Relaxed structures from a DFT study of SiHMe3 adsorbed on Si(110), with one H on each top Si atom

They can include metastable forms and reference structures, such as a clean host or a free molecule. Learned potentials proposed many of the starting structures, and made any amorphous part.

A slab (C3H34Si61), relaxed in r2SCAN+rVV10 with the first 24 atoms held:
98
Lattice="11.531 0 0 0 10.8715 0 0 0 31" pbc="T T F"
H 0 0.874 5
H 3.844 0.874 5
H 7.687 0.874 5
H 1.922 3.203 5
H 5.766 3.203 5
H 9.609 3.203 5
H 0 6.309 5
H 3.844 6.309 5
H 7.687 6.309 5
H 1.922 8.639 5
H 5.766 8.639 5
H 9.609 8.639 5
Si 0 0 6.214
Si 3.844 0 6.214
Si 7.687 0 6.214
Si 1.922 4.077 6.214
Si 5.766 4.077 6.214
Si 9.609 4.077 6.214
Si 0 5.436 6.214
Si 3.844 5.436 6.214
Si 7.687 5.436 6.214
Si 1.922 9.513 6.214
Si 5.766 9.513 6.214
Si 9.609 9.513 6.214
Si 0 1.361 8.124
Si 3.844 1.359 8.129
Si 7.688 1.359 8.13
Si 1.923 2.719 8.128
Si 5.766 2.718 8.13
Si 9.609 2.719 8.128
Si 0 6.795 8.13
Si 3.845 6.795 8.128
Si 7.687 6.795 8.128
Si 1.923 8.153 8.129
Si 5.766 8.154 8.129
Si 9.609 8.153 8.129
Si 1.923 4.08 10.046
Si 5.766 4.078 10.049
Si 9.609 4.08 10.046
Si 3.845 5.438 10.049
Si 7.688 5.439 10.049
Si 1.922 9.51 10.049
Si 5.766 9.512 10.049
Si 9.61 9.51 10.05
Si 0 10.869 10.037
Si 3.844 10.87 10.048
Si 7.688 10.869 10.048
Si 0 5.438 10.052
Si 0 1.362 11.946
Si 3.845 1.358 11.967
Si 7.688 1.357 11.967
Si 1.924 2.718 11.961
Si 5.766 2.718 11.968
Si 9.608 2.718 11.96
Si 0 6.789 11.981
Si 3.844 6.796 11.97
Si 7.689 6.797 11.971
Si 1.92 8.154 11.974
Si 5.766 8.156 11.971
Si 9.612 8.155 11.975
Si 0.001 0.003 13.856
Si 1.927 4.076 13.877
Si 5.766 4.084 13.879
Si 9.605 4.075 13.877
Si 0 5.413 13.893
Si 3.844 5.426 13.878
Si 7.688 5.426 13.878
Si 1.921 9.528 13.883
Si 5.766 9.523 13.882
Si 9.612 9.53 13.885
Si 3.845 10.868 13.882
Si 7.687 10.868 13.883
H 0.004 0.916 15.038
H 3.848 0.875 15.091
H 7.683 0.876 15.092
H 1.948 3.189 15.08
H 5.767 3.211 15.092
H 9.584 3.188 15.08
H 0 6.284 15.108
H 3.84 6.297 15.093
H 7.693 6.297 15.094
H 5.765 8.649 15.095
H 1.909 8.659 15.099
H 9.625 8.659 15.1
H 0.005 2.984 16.63
H 1.622 0.312 16.727
H 9.92 0.338 16.712
C 0.006 2.982 17.723
C 1.551 0.329 17.818
C 9.996 0.331 17.803
H 0.89 3.532 18.055
H 10.654 3.531 18.056
H 9.992 10.16 18.131
H 2.45 0.819 18.198
H 9.095 0.807 18.198
H 1.561 10.166 18.168
Si 0.006 1.227 18.375
H 11.528 1.27 19.866

A slab (C3H34Si61), relaxed in r2SCAN+rVV10 with the first 24 atoms held:
98
Lattice="11.531 0 0 0 10.8715 0 0 0 31" pbc="T T F"
H 0 0.874 5
H 3.844 0.874 5
H 7.687 0.874 5
H 1.922 3.203 5
H 5.766 3.203 5
H 9.609 3.203 5
H 0 6.309 5
H 3.844 6.309 5
H 7.687 6.309 5
H 1.922 8.639 5
H 5.766 8.639 5
H 9.609 8.639 5
Si 0 0 6.214
Si 3.844 0 6.214
Si 7.687 0 6.214
Si 1.922 4.077 6.214
Si 5.766 4.077 6.214
Si 9.609 4.077 6.214
Si 0 5.436 6.214
Si 3.844 5.436 6.214
Si 7.687 5.436 6.214
Si 1.922 9.513 6.214
Si 5.766 9.513 6.214
Si 9.609 9.513 6.214
Si 0 1.359 8.128
Si 3.844 1.359 8.13
Si 7.687 1.359 8.128
Si 1.922 2.719 8.13
Si 5.766 2.719 8.13
Si 9.609 2.717 8.125
Si 0 6.796 8.129
Si 3.844 6.795 8.129
Si 7.687 6.796 8.129
Si 1.922 8.154 8.129
Si 5.765 8.154 8.129
Si 9.609 8.154 8.13
Si 1.921 4.079 10.048
Si 5.766 4.079 10.048
Si 9.609 4.08 10.039
Si 3.844 5.438 10.049
Si 1.922 9.511 10.049
Si 5.765 9.51 10.049
Si 0 10.869 10.046
Si 3.844 10.87 10.049
Si 7.687 10.869 10.045
Si -0.001 5.439 10.05
Si 7.688 5.439 10.051
Si 9.609 9.511 10.052
Si 9.609 2.716 11.949
Si 0.001 1.36 11.961
Si 3.844 1.359 11.967
Si 7.686 1.36 11.96
Si 1.922 2.719 11.967
Si 5.765 2.719 11.966
Si 3.843 6.794 11.971
Si 7.689 6.794 11.976
Si 11.529 6.794 11.976
Si 1.921 8.153 11.971
Si 5.766 8.153 11.971
Si 9.609 8.16 11.98
Si 0.004 0.002 13.877
Si 7.682 0.002 13.877
Si 1.923 4.081 13.882
Si 5.763 4.08 13.882
Si 9.609 4.076 13.858
Si 3.843 5.425 13.882
Si 7.688 5.419 13.885
Si 11.53 5.42 13.885
Si 1.921 9.524 13.879
Si 5.766 9.524 13.879
Si 9.609 9.535 13.892
Si 3.843 10.865 13.88
H 9.61 3.168 15.045
H 0.024 0.891 15.08
H 3.844 0.868 15.093
H 7.663 0.891 15.079
H 1.926 3.203 15.093
H 5.758 3.201 15.091
H 3.844 6.299 15.095
H 7.699 6.287 15.103
H 11.519 6.288 15.102
H 1.917 8.653 15.094
H 5.77 8.653 15.094
H 9.609 8.663 15.106
H 9.611 0.5 16.619
H 7.97 3.149 16.733
H 11.193 3.17 16.793
C 9.588 0.474 17.711
C 8.017 3.11 17.824
C 11.102 3.138 17.881
H 8.703 10.78 18.011
H 10.469 10.796 18.049
H 7.114 2.605 18.175
H 7.991 4.137 18.196
H 11.093 4.168 18.246
H 0.469 2.655 18.273
Si 9.558 2.215 18.399
H 9.53 2.14 19.89

A slab (C3H34Si61), relaxed in r2SCAN+rVV10 with the first 24 atoms held:
98
Lattice="11.531 0 0 0 10.8715 0 0 0 31" pbc="T T F"
H 0 0.874 5
H 3.844 0.874 5
H 7.687 0.874 5
H 1.922 3.203 5
H 5.766 3.203 5
H 9.609 3.203 5
H 0 6.309 5
H 3.844 6.309 5
H 7.687 6.309 5
H 1.922 8.639 5
H 5.766 8.639 5
H 9.609 8.639 5
Si 0 0 6.214
Si 3.844 0 6.214
Si 7.687 0 6.214
Si 1.922 4.077 6.214
Si 5.766 4.077 6.214
Si 9.609 4.077 6.214
Si 0 5.436 6.214
Si 3.844 5.436 6.214
Si 7.687 5.436 6.214
Si 1.922 9.513 6.214
Si 5.766 9.513 6.214
Si 9.609 9.513 6.214
Si 0 1.359 8.129
Si 3.844 1.359 8.129
Si 7.687 1.359 8.129
Si 1.923 2.717 8.128
Si 5.766 2.718 8.129
Si 9.609 2.717 8.128
Si 0 6.797 8.126
Si 3.844 6.795 8.129
Si 7.687 6.795 8.129
Si 1.923 8.154 8.129
Si 5.766 8.154 8.129
Si 9.609 8.154 8.129
Si 0 0.001 10.049
Si 3.844 0.001 10.049
Si 7.688 0.001 10.049
Si 1.923 4.077 10.045
Si 5.766 4.076 10.049
Si 9.609 4.077 10.046
Si 0 5.434 10.04
Si 3.845 5.436 10.048
Si 7.687 5.436 10.048
Si 1.922 9.513 10.049
Si 5.766 9.514 10.048
Si 9.61 9.513 10.049
Si 0.001 1.36 11.97
Si 3.844 1.359 11.97
Si 7.688 1.359 11.97
Si 1.923 2.72 11.966
Si 5.766 2.719 11.971
Si 9.61 2.719 11.967
Si 0.001 6.792 11.957
Si 3.845 6.796 11.967
Si 7.687 6.796 11.967
Si 1.922 8.153 11.968
Si 5.766 8.156 11.968
Si 9.611 8.153 11.968
Si 1.928 4.088 13.876
Si 5.766 4.087 13.882
Si 9.606 4.087 13.877
Si 0.001 5.426 13.867
Si 3.847 5.433 13.88
Si 7.687 5.433 13.88
Si 1.921 9.517 13.88
Si 5.766 9.521 13.88
Si 9.611 9.518 13.881
Si 0.001 10.862 13.881
Si 3.842 10.862 13.88
Si 7.69 10.861 13.88
H 0.001 0.863 15.095
H 3.84 0.864 15.094
H 7.692 0.864 15.094
H 1.937 3.207 15.084
H 5.766 3.215 15.096
H 9.598 3.208 15.086
H 0.001 6.329 15.057
H 3.845 6.308 15.092
H 7.689 6.307 15.093
H 1.921 8.642 15.093
H 5.766 8.646 15.092
H 9.612 8.642 15.094
H 0.015 2.897 16.58
H 1.618 5.589 16.733
H 9.957 5.585 16.77
C 0.035 2.867 17.672
C 1.576 5.517 17.822
C 10.023 5.511 17.858
H 0.926 2.308 17.97
H 10.691 2.303 18.002
H 2.483 5.008 18.156
H 9.126 4.995 18.21
H 1.599 6.534 18.219
H 10.002 6.527 18.259
Si 0.042 4.599 18.378
H 0.06 4.511 19.868
